Relaxed surfaces of TaZr2 (P-3m1)

Miller indices refer to the conventional cell with roughly a = 4.9 Å, c = 3.0 Å. A slab's termination, or an adsorbate's site, needn't be the most stable one. Unless it was free, the lattice is the bulk crystal's, which may come from another functional.

A (01-11) slab (6 Ta and 12 Zr atoms), relaxed in r2SCAN with the first 6 atoms held:
18
Lattice="4.9039 0 0 -2.452 5.2186 0 0 0 27.5127" pbc="T T F"
Zr 2.452 5.203 12.436
Ta 0 3.525 12.522
Zr 2.452 1.847 12.609
Zr 0 1.747 14.904
Ta 2.452 0.069 14.99
Zr 2.452 3.609 15.077
Zr 2.452 1.509 7.297
Zr 0 3.533 7.649
Ta 0 0.246 8.014
Zr 2.452 3.373 9.897
Zr 2.452 0.048 10.053
Ta 0 1.913 10.158
Ta 2.452 1.68 17.355
Zr 0 3.545 17.46
Zr 0 0.221 17.615
Ta 2.452 3.348 19.498
Zr 2.452 0.06 19.863
Zr 0 2.085 20.216

A (11-21) slab (8 Ta and 16 Zr atoms), relaxed in r2SCAN with the first 10 atoms held:
24
Lattice="5.7659 0 0 -0.4902 5.745 0 0 0 29.485" pbc="T T F"
Ta 1.105 1.203 11.882
Zr 3.176 5.552 12.451
Zr 0.139 4.337 13.22
Ta 2.7 2.94 13.789
Zr 5.261 1.544 14.358
Zr 2.224 0.329 15.127
Ta 4.295 4.677 15.696
Zr 1.091 3.281 16.265
Zr 3.819 2.066 17.034
Ta 0.615 0.669 17.603
Zr 0.469 4.692 7.672
Zr 5.591 1.924 8.491
Ta 3.385 3.801 8.488
Zr 2.66 0.868 9.212
Ta 4.868 5.373 10.095
Zr 1.515 3.784 10.507
Zr 4.206 2.559 11.236
Zr 2.789 5.059 18.249
Zr -0.286 3.834 18.978
Ta 2.127 2.244 19.39
Zr 4.826 1.005 20.273
Ta 3.61 3.817 20.997
Zr 1.404 5.693 20.994
Zr 0.76 2.926 21.813

A (21-30) slab (10 Ta and 20 Zr atoms), relaxed in r2SCAN with the first 14 atoms held:
30
Lattice="3.0327 0 0 0 12.9745 0 0 0 30.5167" pbc="T T F"
Zr 0.905 2.78 11.78
Zr 2.128 0 12.316
Ta 0 10.194 12.851
Zr 0.905 7.414 13.386
Zr 2.128 4.634 13.921
Ta 0 1.854 14.456
Zr 0.905 12.048 14.991
Zr 2.128 9.268 15.526
Ta 0 6.487 16.061
Zr 0.905 3.707 16.596
Zr 2.128 0.927 17.131
Ta 0 11.121 17.666
Zr 0.905 8.341 18.201
Zr 2.128 5.561 18.736
Zr 1.97 12.321 7.708
Ta 2.775 9.426 8.327
Zr 0.854 6.49 8.702
Zr 1.882 3.361 8.874
Ta 0.34 0.919 9.574
Zr 1.096 11.005 10.219
Zr 2.051 8.207 10.778
Ta 2.692 5.336 11.024
Ta 0.341 3.005 19.493
Zr 0.982 0.134 19.739
Zr 1.937 10.311 20.298
Ta 2.693 7.421 20.942
Zr 1.151 4.98 21.642
Zr 2.178 1.851 21.815
Ta 0.258 11.889 22.19
Zr 1.063 8.995 22.809

A (21-30) slab (14 Ta and 28 Zr atoms), relaxed in r2SCAN with the first 14 atoms held:
42
Lattice="3.0327 0 0 0 12.9745 0 0 0 36.9375" pbc="T T F"
Zr 0.905 12.048 14.991
Zr 2.128 9.268 15.526
Ta 0 6.487 16.061
Zr 0.905 3.707 16.596
Zr 2.128 0.927 17.131
Ta 0 11.121 17.666
Zr 0.905 8.341 18.201
Zr 2.128 5.561 18.736
Ta 0 2.78 19.271
Zr 0.905 0 19.806
Zr 2.128 10.194 20.341
Ta 0 7.414 20.876
Zr 0.905 4.634 21.412
Zr 2.128 1.854 21.947
Zr 2.131 12.316 7.686
Ta 2.914 9.427 8.346
Zr 0.905 6.514 8.692
Zr 2.038 3.353 8.784
Ta 0.502 0.912 9.544
Zr 1.261 11.013 10.194
Zr 2.132 8.207 10.818
Ta 2.787 5.306 11.003
Zr 1.125 2.81 11.641
Zr 2.305 12.957 12.36
Ta 0.491 10.121 12.898
Zr 0.757 7.276 13.424
Zr 2.129 4.567 13.886
Ta 0.47 1.879 14.393
Ta 2.563 12.022 22.544
Zr 0.904 9.334 23.052
Zr 2.275 6.625 23.513
Ta 2.541 3.781 24.039
Zr 0.727 0.944 24.578
Zr 1.908 11.091 25.297
Ta 0.246 8.595 25.935
Zr 0.9 5.695 26.12
Zr 1.772 2.888 26.744
Ta 2.531 0.015 27.393
Zr 2.128 7.387 28.245
Zr 0.995 10.549 28.153
Ta 0.118 4.475 28.591
Zr 0.902 1.585 29.252

A (20-21) slab (9 Ta and 18 Zr atoms), relaxed in r2SCAN with the first 9 atoms held:
27
Lattice="4.9039 0 0 2.452 7.4045 0 0 0 29.0372" pbc="T T F"
Zr 2.452 7.382 12.718
Ta 2.452 2.533 12.779
Zr 4.904 5.088 12.84
Zr 4.904 2.462 14.458
Ta 2.452 5.017 14.519
Zr 2.452 0.168 14.579
Zr 4.904 4.946 16.197
Ta 4.904 0.097 16.258
Zr 2.452 2.652 16.319
Zr 4.904 7.395 7.538
Zr 2.452 4.819 7.579
Ta 4.904 2.654 7.97
Ta 4.904 5.044 9.246
Zr 2.452 2.352 9.342
Zr 2.452 7.394 9.254
Ta 4.904 7.299 10.9
Zr 2.452 4.938 11.038
Zr 4.904 2.548 11.075
Zr 2.452 0.082 17.962
Zr 2.452 5.096 17.999
Ta 4.904 2.735 18.137
Zr 4.904 0.278 19.696
Zr 2.452 2.64 19.783
Ta 4.904 4.99 19.791
Ta 4.904 7.38 21.067
Zr 4.904 2.639 21.499
Zr 2.452 5.215 21.458

A (11-20) slab (6 Ta and 12 Zr atoms), relaxed in r2SCAN with the first 6 atoms held:
18
Lattice="3.0327 0 0 0 8.4938 0 0 0 27.2598" pbc="T T F"
Ta 0 0 12.404
Zr 2.128 2.831 12.404
Zr 0.905 5.663 12.404
Zr 0.905 1.416 14.856
Ta 0 4.247 14.856
Zr 2.128 7.078 14.856
Zr 2.078 2.688 7.523
Zr 0.955 5.806 7.523
Ta 0 0 7.691
Ta 0 4.247 9.752
Zr 0.96 1.445 9.963
Zr 2.073 7.049 9.963
Zr 2.073 2.802 17.297
Zr 0.96 5.692 17.297
Ta 0 0 17.508
Ta 0 4.247 19.569
Zr 0.955 1.559 19.737
Zr 2.078 6.935 19.737

A (0001) slab (5 Ta and 10 Zr atoms), relaxed in r2SCAN with the first 5 atoms held:
15
Lattice="4.9039 0 0 -2.452 4.2469 0 0 0 28.9409" pbc="T T F"
Zr 0 2.831 12.343
Zr 2.452 1.416 13.565
Ta 0 0 14.47
Zr 0 2.831 15.375
Zr 2.452 1.416 16.598
Zr 2.452 1.416 7.525
Ta 0 0 8.843
Zr 0 2.831 9.019
Zr 2.452 1.416 10.474
Ta 0 0 11.649
Ta 0 0 17.292
Zr 0 2.831 18.467
Zr 2.452 1.416 19.922
Ta 0 0 20.098
Zr 0 2.831 21.416

A (10-11) slab (12 Ta and 24 Zr atoms), relaxed in r2SCAN with the first 14 atoms held:
36
Lattice="5.7659 0 0 1.5951 8.8768 0 0 0 29.8083" pbc="T T F"
Ta 3.19 1.499 12.436
Ta 1.105 5.937 12.436
Zr 0.629 0.295 13.345
Zr 4.309 4.734 13.345
Zr 1.581 3.452 13.995
Zr 5.261 7.89 13.995
Ta 4.785 2.248 14.904
Ta 2.7 6.687 14.904
Zr 2.224 1.045 15.813
Zr 5.905 5.483 15.813
Zr 3.176 4.201 16.463
Zr 6.857 8.64 16.463
Ta 0.615 2.998 17.372
Ta 4.295 7.436 17.372
Ta 0.24 0.156 8.043
Zr 4.882 7.765 8.338
Zr 0.984 3.076 8.462
Zr 2.045 6.434 8.84
Zr 4.024 1.906 8.951
Ta 5.543 5.299 10.059
Ta 1.699 0.77 10.181
Zr 2.641 4.008 10.741
Zr 6.35 8.375 10.812
Zr 5.701 2.773 11.504
Zr 3.715 7.042 11.49
Zr 3.771 1.893 18.318
Zr 1.785 6.162 18.304
Zr 1.136 0.56 18.996
Zr 4.845 4.927 19.067
Ta 5.786 8.165 19.627
Ta 1.942 3.636 19.749
Zr 3.461 7.029 20.857
Zr 5.441 2.501 20.969
Zr 6.502 5.859 21.346
Zr 2.603 1.17 21.47
Ta 7.245 8.779 21.765

A (31-40) slab (10 Ta and 20 Zr atoms), relaxed in r2SCAN with the first 12 atoms held:
30
Lattice="3.0327 0 0 0 17.6813 0 0 0 27.1714" pbc="T T F"
Zr 0.905 3.4 11.426
Ta 0 10.881 11.819
Zr 2.128 0.68 12.212
Zr 0.905 8.161 12.604
Ta 0 15.641 12.997
Zr 2.128 5.44 13.389
Zr 0.905 12.921 13.782
Ta 0 2.72 14.175
Zr 2.128 10.201 14.567
Zr 0.905 0 14.96
Ta 0 7.481 15.353
Zr 2.128 14.961 15.745
Zr 1.973 17.529 7.716
Ta 2.663 14.665 8.523
Zr 1.962 4.416 8.852
Zr 0.53 11.814 9.125
Ta 0.328 1.564 9.416
Zr 1.851 8.893 9.902
Zr 1.019 16.349 10.271
Ta 0.247 6.216 10.595
Zr 1.93 13.562 11.066
Zr 1.103 4.799 16.106
Ta 2.786 12.145 16.577
Zr 2.014 2.012 16.901
Zr 1.181 9.468 17.269
Ta 2.705 16.797 17.756
Zr 2.503 6.547 18.047
Zr 1.071 13.945 18.319
Ta 0.369 3.696 18.649
Zr 1.06 0.832 19.455
